Relaxed structures: Pm-3n W(110) on F-43m InP(110)

2 cells of W(110) on 3 of InP(110), with [1-10] along [1-1-2]; the film is strained by +1.2% and +1.2% in the plane and −0.8% along its normal. The learned potential PET-MAD placed the film on the substrate, for up to three pairs of terminations. DFT then relaxed up to 6 Å on each side of the interface, with the rest of the substrate held and the rest of the film rigid, and the same atoms of each slab alone.

The strained slab of Pm-3n W(110) alone (W64), relaxed in r2SCAN+rVV10:
64
Lattice="4.162 5.886 0 -8.3241 5.886 0 0 0 26.88" pbc="T T F"
W -2.22 4.618 6.588
W -6.382 7.561 6.588
W 0.124 3.528 7.34
W -4.038 6.471 7.34
W -0.582 6.856 7.47
W -4.744 9.799 7.47
W -0.204 0.844 8.266
W -2.311 2.328 8.252
W -4.367 3.787 8.266
W -6.473 5.271 8.252
W 1.354 5.28 8.863
W -2.808 8.223 8.863
W -1.757 5.295 8.968
W -5.919 8.238 8.968
W -0.222 3.059 9.92
W -4.384 6.002 9.92
W -0.223 7.473 9.952
W -4.385 10.416 9.952
W -2.81 3.815 10.804
W 2.356 6.713 10.777
W -6.972 6.758 10.804
W -1.806 9.656 10.777
W 1.858 3.808 11.674
W -0.211 5.269 11.674
W -2.304 6.751 11.674
W -4.373 8.212 11.674
W -0.744 2.319 12.553
W -4.907 5.262 12.553
W 0.291 8.201 12.553
W -3.871 11.144 12.553
W -2.308 4.527 13.44
W 1.854 5.996 13.442
W -6.471 7.47 13.44
W -2.308 8.939 13.442
W 0.291 3.787 14.328
W -3.871 6.73 14.328
W -0.745 6.736 14.329
W -4.907 9.678 14.329
W -0.215 0.856 15.221
W -2.302 2.325 15.22
W -4.377 3.799 15.221
W -6.464 5.268 15.22
W -1.809 5.231 16.081
W 1.349 5.283 16.057
W -5.971 8.174 16.081
W -2.812 8.226 16.057
W -0.221 3.058 16.927
W -4.384 6.001 16.927
W -0.21 7.488 16.946
W -4.372 10.431 16.946
W 2.399 6.758 17.888
W -1.763 9.701 17.888
W -2.82 3.792 18.008
W -6.982 6.735 18.008
W 1.884 3.807 18.575
W -0.2 5.278 18.577
W -2.278 6.75 18.575
W -4.362 8.221 18.577
W -0.611 2.479 19.386
W -4.773 5.422 19.386
W 0.144 7.967 19.558
W -4.018 10.91 19.558
W 1.935 6.11 20.244
W -2.227 9.053 20.244

The interface (In33P33W64), relaxed in r2SCAN+rVV10:
130
Lattice="4.162 5.886 0 -8.3241 5.886 0 0 0 50.4" pbc="T T F"
P -2.083 4.235 7.5
P 2.079 4.235 7.5
P -2.083 10.121 7.5
In -4.165 5.468 8.161
In -0.003 5.468 8.161
In -4.165 11.354 8.161
In -2.078 2.93 9.721
In -6.24 8.816 9.721
In -2.078 8.816 9.721
P 0.002 1.466 9.821
P -4.16 7.352 9.821
P 0.002 7.352 9.821
P -2.08 4.383 11.854
P 2.082 4.383 11.854
In -4.16 5.865 11.914
In 0.002 5.865 11.914
P -2.08 10.269 11.854
In -4.16 11.752 11.914
P 0 1.472 13.961
In -2.081 2.943 13.961
In 2.081 2.943 13.961
P -4.162 7.357 13.961
P 0 7.357 13.961
In -2.081 8.829 13.961
In 0 0 16.042
P -6.243 4.414 16.042
P -2.081 4.415 16.042
P 2.081 4.415 16.042
In -4.162 5.886 16.042
In 0 5.886 16.042
P 0 1.472 18.123
In -2.081 2.943 18.123
In 2.081 2.943 18.123
P -4.162 7.357 18.123
P 0 7.357 18.123
In -2.081 8.829 18.123
In 0 0 20.204
P -6.243 4.414 20.204
P -2.081 4.415 20.204
P 2.081 4.415 20.204
In -4.162 5.886 20.204
In 0 5.886 20.204
P 0 1.472 22.285
In -2.081 2.943 22.285
In 2.081 2.943 22.285
P -4.162 7.357 22.285
P 0 7.357 22.285
In -2.081 8.829 22.285
P -6.211 4.466 24.273
P -2.104 4.519 24.293
In -4.195 11.665 24.301
P 2.03 4.351 24.372
In 0.012 5.895 24.391
In -4.17 6.033 24.516
In -2.003 2.827 26.122
P 0.006 7.418 26.431
In -6.303 8.698 26.41
P -0.026 1.234 26.454
In -1.972 9.051 26.459
P -4.098 7.497 26.815
In -5.152 5.282 28.042
P -1.968 3.793 28.471
P 1.481 4.166 28.486
In 3.28 6.338 28.78
In 0.321 7.392 29.007
P -3.452 10.057 29.606
W -4.272 7.59 29.837
W -0.298 4.618 30.001
W 1.245 2.109 30.115
W -3.17 4.994 30.107
W -1.625 2.517 30.7
W 2.568 4.157 30.709
W -5.803 5.532 30.818
W -1.706 6.955 30.853
W -0.027 0.362 31.7
W -4.243 3.31 31.743
W 0.953 6.247 31.711
W -3.218 9.101 31.781
W 0.469 3.327 32.582
W -1.641 4.737 32.615
W -3.711 6.254 32.638
W -5.757 7.753 32.599
W -2.109 1.837 33.421
W 3.051 4.762 33.444
W -6.292 4.779 33.464
W -1.106 7.694 33.47
W 0.464 1.092 34.335
W 0.467 5.503 34.344
W -3.705 4.015 34.355
W -3.701 8.455 34.397
W -1.105 3.289 35.247
W 2.02 3.296 35.245
W -5.267 6.232 35.247
W -2.142 6.239 35.245
W 2.541 6.237 36.124
W 0.455 7.704 36.128
W -1.621 9.18 36.124
W -3.707 10.647 36.128
W 0.978 1.819 37.005
W -3.184 4.761 37.005
W -0.061 4.768 37.006
W -4.223 7.711 37.006
W -1.625 2.557 37.893
W 2.539 4.029 37.895
W -5.787 5.5 37.893
W -1.623 6.972 37.895
W -0.056 0.358 38.784
W -4.218 3.301 38.784
W 0.972 6.225 38.785
W -3.19 9.168 38.785
W 0.461 3.292 39.652
W -1.62 4.76 39.655
W -3.701 6.235 39.652
W -5.782 7.703 39.655
W -2.118 1.857 40.52
W 3.038 4.726 40.52
W -6.28 4.8 40.52
W -1.124 7.67 40.52
W 0.484 1.127 41.5
W -3.677 4.07 41.5
W 0.436 5.459 41.503
W -3.726 8.402 41.503
W 1.979 3.23 42.254
W -1.066 3.35 42.256
W -2.183 6.173 42.254
W -5.228 6.293 42.256
W 2.548 6.227 42.945
W 0.471 7.701 42.941
W -1.614 9.17 42.945
W -3.691 10.644 42.941

The strained slab of Pm-3n W(110) alone (W64), relaxed in r2SCAN+rVV10:
64
Lattice="4.162 5.886 0 -8.3241 5.886 0 0 0 25.92" pbc="T T F"
W 1.143 2.078 6.551
W -0.275 4.488 6.552
W -3.019 5.021 6.551
W -4.437 7.431 6.552
W -1.679 2.502 7.166
W 2.547 4.065 7.166
W -5.841 5.445 7.166
W -1.615 7.008 7.166
W -0.071 0.361 8.067
W -4.234 3.304 8.067
W 0.939 6.206 8.067
W -3.223 9.149 8.067
W 0.434 3.283 9.02
W -1.647 4.755 9.02
W -3.729 6.226 9.02
W -5.809 7.698 9.02
W -2.162 1.819 9.818
W 3.03 4.747 9.817
W -6.324 4.762 9.818
W -1.132 7.69 9.818
W 0.432 1.072 10.737
W -3.73 4.015 10.737
W 0.437 5.494 10.737
W -3.725 8.437 10.737
W -1.129 3.28 11.624
W 1.996 3.287 11.623
W -5.291 6.223 11.624
W -2.166 6.23 11.623
W 2.518 6.228 12.502
W 0.431 7.694 12.505
W -1.644 9.171 12.502
W -3.731 10.637 12.505
W 0.954 1.809 13.383
W -3.208 4.752 13.383
W -0.084 4.759 13.383
W -4.246 7.702 13.383
W -1.649 2.548 14.27
W 2.515 4.02 14.272
W -5.811 5.491 14.27
W -1.647 6.963 14.272
W -0.08 0.348 15.161
W -4.242 3.291 15.161
W 0.949 6.216 15.162
W -3.213 9.159 15.162
W 0.437 3.283 16.029
W -1.644 4.751 16.032
W -3.725 6.226 16.029
W -5.806 7.694 16.032
W -2.142 1.847 16.897
W 3.014 4.717 16.898
W -6.304 4.79 16.897
W -1.148 7.66 16.898
W 0.461 1.117 17.877
W -3.701 4.06 17.877
W 0.412 5.449 17.88
W -3.75 8.392 17.88
W 1.956 3.221 18.631
W -1.09 3.341 18.634
W -2.206 6.163 18.631
W -5.252 6.284 18.634
W 2.525 6.217 19.323
W 0.448 7.691 19.318
W -1.638 9.16 19.323
W -3.714 10.634 19.318
